Relaxed structures: P-6m2 MoP(0001) on P63/mmc La(0001)

4 cells of MoP(0001) on 3 of La(0001), with [11-20] along [1-100]; the film is strained by +0.6% and +0.6% in the plane and −0.2% along its normal. The learned potential PET-MAD placed the film on the substrate, for up to three pairs of terminations. DFT then relaxed up to 6 Å on each side of the interface, with the rest of the substrate held and the rest of the film rigid, and the same atoms of each slab alone.

The interface (12 La, 16 Mo and 16 P atoms), relaxed in r2SCAN+rVV10:
44
Lattice="0 6.4957 0 -5.6254 -3.2478 0 0 0 35.84" pbc="T T F"
La -5.621 -1.089 6.864
La -3.746 2.159 6.864
La -1.871 5.407 6.864
La -3.738 -0.012 9.633
La -5.613 3.236 9.633
La -1.863 3.236 9.633
La -3.623 2.247 12.69
La -1.691 5.378 12.735
La -5.579 -1.16 12.764
La -5.466 1.032 15.716
La -3.682 4.361 15.713
La -1.91 0.965 15.751
Mo -3.774 -0.098 18.127
Mo -0.96 1.535 18.119
Mo -3.782 3.119 18.11
Mo -0.994 4.77 18.107
P -2.844 1.516 19.624
P -0.024 3.155 19.618
P -2.853 4.765 19.618
P -0.034 6.386 19.606
Mo -0.965 1.521 21.245
Mo -3.785 3.144 21.249
Mo -0.97 4.772 21.249
Mo -3.783 -0.102 21.259
P -2.844 1.521 22.828
P -0.034 3.145 22.828
P -2.845 4.767 22.829
P -0.033 6.393 22.826
Mo -3.782 -0.102 24.408
Mo -0.97 1.522 24.408
Mo -3.782 3.146 24.408
Mo -0.97 4.77 24.408
P -2.846 1.522 25.996
P -0.034 3.146 25.996
P -2.846 4.77 25.996
P -0.034 6.394 25.996
Mo -3.782 -0.104 27.582
Mo -0.97 1.52 27.582
Mo -3.782 3.144 27.582
Mo -0.97 4.768 27.582
P -2.843 1.52 29.159
P -0.03 3.144 29.159
P -2.843 4.768 29.159
P -0.03 6.392 29.159

The strained slab of P-6m2 MoP(0001) alone (16 Mo and 16 P atoms), relaxed in r2SCAN+rVV10:
32
Lattice="0 6.4957 0 -5.6254 -3.2478 0 0 0 25.6" pbc="T T F"
Mo -4.396 -0.424 7.334
Mo -1.584 1.2 7.334
Mo -4.396 2.823 7.334
Mo -1.584 4.447 7.334
P -3.459 1.199 8.721
P -0.646 2.823 8.721
P -3.459 4.447 8.721
P -0.646 6.071 8.721
Mo -4.395 -0.421 10.392
Mo -1.582 1.203 10.392
Mo -4.395 2.826 10.392
Mo -1.582 4.45 10.392
P -3.458 1.202 11.96
P -0.645 2.826 11.96
P -3.458 4.45 11.96
P -0.645 6.074 11.96
Mo -4.395 -0.422 13.555
Mo -1.583 1.202 13.555
Mo -4.395 2.826 13.555
Mo -1.583 4.449 13.555
P -3.459 1.201 15.143
P -0.647 2.825 15.143
P -3.459 4.449 15.143
P -0.647 6.073 15.143
Mo -4.395 -0.424 16.728
Mo -1.583 1.199 16.728
Mo -4.395 2.823 16.728
Mo -1.583 4.447 16.728
P -3.456 1.2 18.305
P -0.643 2.824 18.305
P -3.456 4.447 18.305
P -0.643 6.071 18.305

The interface (12 La, 16 Mo and 16 P atoms), relaxed in r2SCAN+rVV10:
44
Lattice="0 6.4957 0 -5.6254 -3.2478 0 0 0 35.84" pbc="T T F"
La -5.621 -1.089 6.848
La -3.746 2.159 6.848
La -1.871 5.407 6.848
La -3.738 -0.012 9.617
La -5.613 3.236 9.617
La -1.863 3.236 9.617
La -1.94 1.134 12.6
La -0.087 4.338 12.556
La -3.793 -2.136 12.672
La -5.386 3.289 15.503
La -3.95 -0.066 15.621
La -1.936 3.594 15.655
P -3.67 -2.023 17.894
P -0.952 -0.474 17.927
P -3.623 1.398 17.916
P -0.669 2.77 17.928
Mo -4.503 -0.355 19.471
Mo -1.758 1.231 19.471
Mo -4.633 2.887 19.476
Mo -1.774 4.401 19.461
P -0.864 -0.418 21.042
P -0.79 2.836 21.044
P -3.638 -2.018 21.053
P -3.633 1.271 21.053
Mo -4.565 -0.386 22.628
Mo -1.759 1.231 22.627
Mo -4.587 2.862 22.627
Mo -1.76 4.467 22.627
P -3.637 -2.017 24.22
P -0.825 -0.393 24.22
P -3.637 1.231 24.22
P -0.825 2.854 24.22
Mo -4.574 -0.392 25.794
Mo -1.762 1.232 25.794
Mo -4.574 2.855 25.794
Mo -1.762 4.479 25.794
P -3.634 -2.014 27.457
P -0.822 -0.39 27.457
P -3.634 1.234 27.457
P -0.822 2.858 27.457
Mo -4.571 -0.392 28.878
Mo -1.758 1.232 28.878
Mo -4.571 2.856 28.878
Mo -1.758 4.48 28.878

The strained slab of P-6m2 MoP(0001) alone (16 Mo and 16 P atoms), relaxed in r2SCAN+rVV10:
32
Lattice="0 6.4957 0 -5.6254 -3.2478 0 0 0 25.6" pbc="T T F"
P -3.457 -1.717 7.305
P -0.644 -0.093 7.305
P -3.457 1.531 7.305
P -0.644 3.155 7.305
Mo -4.395 -0.094 8.862
Mo -1.582 1.53 8.862
Mo -4.395 3.154 8.862
Mo -1.582 4.778 8.862
P -3.458 -1.72 10.486
P -0.646 -0.096 10.486
P -3.458 1.528 10.486
P -0.646 3.152 10.486
Mo -4.395 -0.094 12.053
Mo -1.582 1.53 12.053
Mo -4.395 3.154 12.053
Mo -1.582 4.778 12.053
P -3.457 -1.717 13.648
P -0.645 -0.093 13.648
P -3.457 1.531 13.648
P -0.645 3.154 13.648
Mo -4.394 -0.092 15.221
Mo -1.582 1.531 15.221
Mo -4.394 3.155 15.221
Mo -1.582 4.779 15.221
P -3.454 -1.714 16.884
P -0.641 -0.09 16.884
P -3.454 1.534 16.884
P -0.641 3.158 16.884
Mo -4.391 -0.092 18.305
Mo -1.579 1.532 18.305
Mo -4.391 3.156 18.305
Mo -1.579 4.78 18.305
